Relaxed point defects in TeCdO4 (Pbcn)

Each is one defect in a periodic cell, named by the atoms that it adds and removes. Nearby atoms may have rearranged, and its site needn't be the most stable one. Unless it was free, the lattice is the bulk crystal's, which may come from another functional.

Te in place of one Cd atom (Cd15O64Te17, charge +4), loosely relaxed in r2SCAN:
96
Lattice="10.0519 0 0 5.026 0 -10.0204 0 12.5744 0" pbc="T T T"
O 8.995 12.021 -9.671
O 13.94 12.29 -9.652
O 13.866 5.492 -9.598
O 8.483 5.717 -9.63
O 8.684 8.507 -9.472
O 8.881 2.19 -9.425
O 14.063 2.596 -9.443
O 13.739 8.468 -9.446
Te 10.047 0.901 -8.759
Te 5.022 1.037 -8.757
Cd 10.048 4.105 -8.76
Te 5.025 4.179 -8.762
Te 7.519 7.262 -8.808
Cd 12.545 10.502 -8.79
Te 12.566 7.268 -8.712
Cd 7.551 10.494 -8.732
O 11.212 2.19 -8.092
O 6.035 2.596 -8.075
O 6.346 8.463 -8.075
O 11.4 8.512 -8.049
O 6.24 5.499 -7.926
O 11.614 5.717 -7.892
O 6.156 12.288 -7.866
O 11.099 12.021 -7.846
O 3.996 0.737 -7.182
O 3.871 4.145 -7.184
O 8.415 6.756 -7.184
O 8.999 0.55 -7.138
O 3.626 6.883 -7.141
O 3.978 10.485 -7.087
O 8.633 4.06 -6.959
O 8.899 10.358 -6.935
Te 12.66 5.421 -6.283
Te 5.067 11.742 -6.286
Cd 12.495 2.049 -6.204
Cd 7.604 2.11 -6.186
Te 7.467 5.285 -6.211
Cd 10.02 8.436 -6.22
Cd 5.071 8.518 -6.19
Te 10.042 11.645 -6.237
O 11.626 4.037 -5.678
O 6.205 10.443 -5.624
O 6.364 3.997 -5.501
O 11.177 10.351 -5.544
O 6.076 0.617 -5.37
O 6.443 6.774 -5.359
O 11.534 6.792 -5.372
O 11.121 0.51 -5.326
O 3.614 5.713 -4.658
O 8.582 5.692 -4.668
O 3.965 12.053 -4.715
O 8.998 12.034 -4.617
O 3.856 2.222 -4.44
O 8.962 2.228 -4.444
O 3.646 8.485 -4.447
O 8.671 8.45 -4.431
Te 4.998 0.927 -3.759
Cd 10.095 4.119 -3.842
Te 10.071 0.927 -3.74
Cd 4.978 4.122 -3.661
Te 2.507 7.214 -3.748
Te 7.535 7.158 -3.749
Cd 7.534 10.424 -3.748
Cd 2.508 10.463 -3.749
O 6.109 2.228 -3.054
O 11.218 2.22 -3.062
O 6.399 8.448 -3.064
O 11.421 8.484 -3.052
O 6.07 12.034 -2.879
O 6.495 5.689 -2.828
O 11.458 5.709 -2.846
O 11.103 12.052 -2.782
O 3.951 0.512 -2.171
O 8.996 0.619 -2.127
O 3.539 6.795 -2.128
O 8.628 6.773 -2.138
O 8.709 3.994 -2.001
O 3.891 10.353 -1.952
O 8.86 10.444 -1.871
O 3.45 4.039 -1.825
Cd 2.574 2.052 -1.292
Cd 7.465 2.109 -1.311
Te 7.611 5.282 -1.283
Cd 5.044 8.437 -1.275
Cd 9.998 8.519 -1.308
Te 5.028 11.645 -1.258
Te 2.413 5.424 -1.222
Te 10.002 11.741 -1.212
O 6.169 10.357 -0.562
O 6.445 4.058 -0.534
O 6.072 0.549 -0.359
O 1.387 6.876 -0.361
O 1.038 10.483 -0.411
O 1.02 0.735 -0.314
O 1.159 4.138 -0.317
O 6.654 6.753 -0.315

Te in place of one Cd atom (Cd15O64Te17, charge +2), loosely relaxed in r2SCAN:
96
Lattice="10.0519 0 0 5.026 0 -10.0204 0 12.5744 0" pbc="T T T"
O 8.579 5.725 -9.653
O 13.608 5.69 -9.653
O 8.997 12.039 -9.668
O 13.965 12.14 -9.664
O 14.039 2.388 -9.455
O 8.684 8.492 -9.475
O 13.699 8.48 -9.455
O 8.882 2.206 -9.429
Te 5.021 0.902 -8.759
Te 10.046 0.926 -8.76
Te 5.016 4.037 -8.754
Cd 10.045 4.136 -8.76
Te 7.557 7.219 -8.756
Te 12.548 7.214 -8.76
Cd 7.568 10.436 -8.763
Cd 12.53 10.434 -8.758
O 11.21 2.207 -8.091
O 6.053 2.38 -8.057
O 6.412 8.491 -8.061
O 11.424 8.491 -8.045
O 6.493 5.711 -7.863
O 11.519 5.724 -7.867
O 11.097 12.039 -7.853
O 6.125 12.134 -7.857
O 3.977 0.619 -7.176
O 8.603 6.834 -7.155
O 13.636 6.82 -7.166
O 8.994 0.579 -7.139
O 3.673 4.068 -7.061
O 3.933 10.416 -7.019
O 8.687 4.082 -6.932
O 8.901 10.39 -6.938
Te 12.573 5.392 -6.268
Cd 5.034 8.448 -6.256
Te 5.04 11.677 -6.251
Cd 12.507 2.113 -6.221
Cd 7.584 2.165 -6.179
Te 7.558 5.376 -6.235
Cd 10.045 8.453 -6.234
Te 10.04 11.671 -6.242
O 6.382 4.093 -5.591
O 11.49 4.066 -5.583
O 6.174 10.392 -5.574
O 11.185 10.388 -5.554
O 6.069 0.587 -5.383
O 6.499 6.847 -5.366
O 11.507 6.822 -5.354
O 11.102 0.557 -5.338
O 3.575 5.717 -4.665
O 3.958 12.042 -4.677
O 8.601 5.734 -4.63
O 8.991 12.051 -4.627
O 3.868 2.218 -4.461
O 3.641 8.484 -4.463
O 8.924 2.234 -4.402
O 8.688 8.498 -4.424
Te 5.007 0.933 -3.767
Cd 10.064 4.151 -3.752
Te 10.057 0.934 -3.733
Cd 5.007 4.151 -3.741
Te 2.511 7.207 -3.749
Te 7.538 7.217 -3.748
Cd 2.509 10.434 -3.75
Cd 7.536 10.438 -3.75
O 6.142 2.234 -3.102
O 6.394 8.498 -3.062
O 11.197 2.22 -3.04
O 11.436 8.488 -3.036
O 6.471 5.735 -2.868
O 6.078 12.052 -2.873
O 1.442 5.724 -2.833
O 11.108 12.044 -2.823
O 3.965 0.558 -2.161
O 8.995 0.59 -2.118
O 3.564 6.819 -2.144
O 8.578 6.837 -2.13
O 3.577 4.065 -1.915
O 8.682 4.081 -1.914
O 3.887 10.388 -1.946
O 8.893 10.394 -1.92
Cd 2.556 2.118 -1.278
Cd 7.479 2.162 -1.321
Te 7.513 5.368 -1.266
Cd 5.027 8.45 -1.266
Te 5.03 11.672 -1.258
Te 2.495 5.391 -1.228
Cd 10.039 8.451 -1.248
Te 10.026 11.684 -1.248
O 6.379 4.081 -0.566
O 6.169 10.391 -0.561
O 1.083 10.423 -0.481
O 6.073 0.581 -0.36
O 1.335 4.076 -0.442
O 1.037 0.624 -0.323
O 1.441 6.83 -0.332
O 6.479 6.831 -0.342

Te in place of one Cd atom (Cd15O64Te17, charge +3, atomic moments summing to 0.9 μB), loosely relaxed in r2SCAN:
96
Lattice="10.0519 0 0 5.026 0 -10.0204 0 12.5744 0" pbc="T T T"
O 8.998 12.032 -9.67
O 13.957 12.196 -9.659
O 13.673 5.643 -9.643
O 8.539 5.715 -9.643
O 14.044 2.464 -9.456
O 8.669 8.486 -9.475
O 13.716 8.472 -9.457
O 8.883 2.2 -9.426
Te 10.049 0.914 -8.759
Te 5.021 0.954 -8.759
Te 5.02 4.096 -8.76
Cd 10.047 4.125 -8.759
Te 7.53 7.225 -8.77
Cd 7.561 10.451 -8.754
Cd 12.537 10.45 -8.766
Te 12.564 7.226 -8.749
O 11.214 2.201 -8.093
O 6.049 2.464 -8.063
O 6.38 8.474 -8.062
O 11.426 8.488 -8.045
O 6.421 5.641 -7.877
O 11.556 5.716 -7.877
O 6.138 12.196 -7.859
O 11.102 12.033 -7.848
O 3.987 0.663 -7.178
O 3.614 6.832 -7.163
O 8.536 6.804 -7.163
O 8.999 0.57 -7.139
O 3.741 4.092 -7.108
O 3.953 10.442 -7.044
O 8.674 4.073 -6.939
O 8.901 10.381 -6.941
Te 12.603 5.419 -6.271
Te 5.053 11.702 -6.262
Cd 7.597 2.142 -6.184
Cd 12.506 2.082 -6.219
Te 7.532 5.337 -6.217
Cd 10.028 8.447 -6.245
Cd 5.046 8.478 -6.227
Te 10.043 11.661 -6.239
O 6.374 4.053 -5.561
O 11.555 4.052 -5.619
O 6.188 10.412 -5.592
O 11.181 10.37 -5.549
O 6.073 0.603 -5.377
O 6.481 6.817 -5.365
O 11.514 6.816 -5.362
O 11.112 0.54 -5.331
O 3.59 5.718 -4.66
O 3.961 12.05 -4.691
O 8.597 5.719 -4.637
O 8.995 12.048 -4.624
O 3.864 2.223 -4.456
O 3.64 8.488 -4.459
O 8.944 2.236 -4.419
O 8.68 8.483 -4.434
Te 5.004 0.931 -3.763
Cd 10.073 4.139 -3.784
Cd 7.536 10.436 -3.75
Te 10.065 0.932 -3.734
Cd 4.997 4.138 -3.715
Te 2.509 7.214 -3.75
Te 7.535 7.203 -3.75
Cd 2.51 10.448 -3.749
O 6.123 2.237 -3.079
O 6.393 8.484 -3.063
O 11.205 2.224 -3.043
O 11.431 8.488 -3.039
O 6.473 5.72 -2.862
O 6.077 12.048 -2.875
O 1.43 5.718 -2.839
O 11.109 12.049 -2.807
O 3.958 0.539 -2.166
O 8.995 0.604 -2.121
O 3.556 6.814 -2.137
O 8.589 6.816 -2.133
O 3.517 4.051 -1.88
O 8.695 4.052 -1.938
O 3.893 10.37 -1.949
O 8.881 10.413 -1.905
Cd 2.563 2.082 -1.279
Cd 7.471 2.144 -1.314
Te 7.537 5.335 -1.281
Cd 5.041 8.446 -1.255
Cd 10.023 8.479 -1.273
Te 5.031 11.66 -1.259
Te 2.468 5.415 -1.228
Te 10.016 11.704 -1.237
O 6.393 4.073 -0.559
O 6.171 10.379 -0.557
O 1.064 10.443 -0.454
O 6.073 0.569 -0.359
O 1.278 4.088 -0.394
O 1.03 0.663 -0.319
O 1.404 6.83 -0.335
O 6.533 6.803 -0.336
